Relaxed crystal structures

BaLaCuO4 (I4mm), relaxed in r2SCAN:
{"group": "I4mm", "cell": {"a": 3.907, "c": 12.871}, "sites": [["La", "2a", 0, 0, 0.364], ["Ba", "2a", 0, 0, 0.644], ["Cu", "2a", 0, 0, -0.0006], ["O", "4b", 0, 0.5, 0.9903], ["O", "2a", 0, 0, 0.1779], ["O", "2a", 0, 0, 0.8437]]}

BaLaCuO4 (I4mm), no spin, relaxed in r2SCAN:
{"group": "I4mm", "cell": {"a": 3.91, "c": 12.836}, "sites": [["La", "2a", 0, 0, 0.364], ["Ba", "2a", 0, 0, 0.6436], ["Cu", "2a", 0, 0, -0.0005], ["O", "4b", 0, 0.5, 0.9904], ["O", "2a", 0, 0, 0.1774], ["O", "2a", 0, 0, 0.8438]]}

La4CuHg3 (P4/mmm), relaxed in r2SCAN:
{"group": "P4/mmm", "cell": {"a": 3.814, "c": 15.489}, "sites": [["Cu", "1a", 0, 0, 0], ["La", "2h", 0.5, 0.5, 0.1077], ["Hg", "2g", 0, 0, 0.2404], ["La", "2h", 0.5, 0.5, 0.3704], ["Hg", "1b", 0, 0, 0.5]]}

La4CuCd3 (P4/mmm), relaxed in r2SCAN:
{"group": "P4/mmm", "cell": {"a": 3.827, "c": 15.646}, "sites": [["Cu", "1a", 0, 0, 0], ["La", "2h", 0.5, 0.5, 0.1055], ["Cd", "2g", 0, 0, 0.2401], ["La", "2h", 0.5, 0.5, 0.3702], ["Cd", "1b", 0, 0, 0.5]]}

La5CuCd4 (P4/mmm), relaxed in r2SCAN:
{"group": "P4/mmm", "cell": {"a": 3.836, "c": 19.717}, "sites": [["Cu", "1a", 0, 0, 0], ["La", "2h", 0.5, 0.5, 0.0834], ["Cd", "2g", 0, 0, 0.1901], ["La", "2h", 0.5, 0.5, 0.2934], ["Cd", "2g", 0, 0, 0.3974], ["La", "1d", 0.5, 0.5, 0.5]]}

La4Mg2CuCd (P4/mmm), relaxed in r2SCAN:
{"group": "P4/mmm", "cell": {"a": 3.832, "c": 15.961}, "sites": [["Cu", "1a", 0, 0, 0], ["La", "2h", 0.5, 0.5, 0.102], ["Mg", "2g", 0, 0, 0.2399], ["La", "2h", 0.5, 0.5, 0.3735], ["Cd", "1b", 0, 0, 0.5]]}
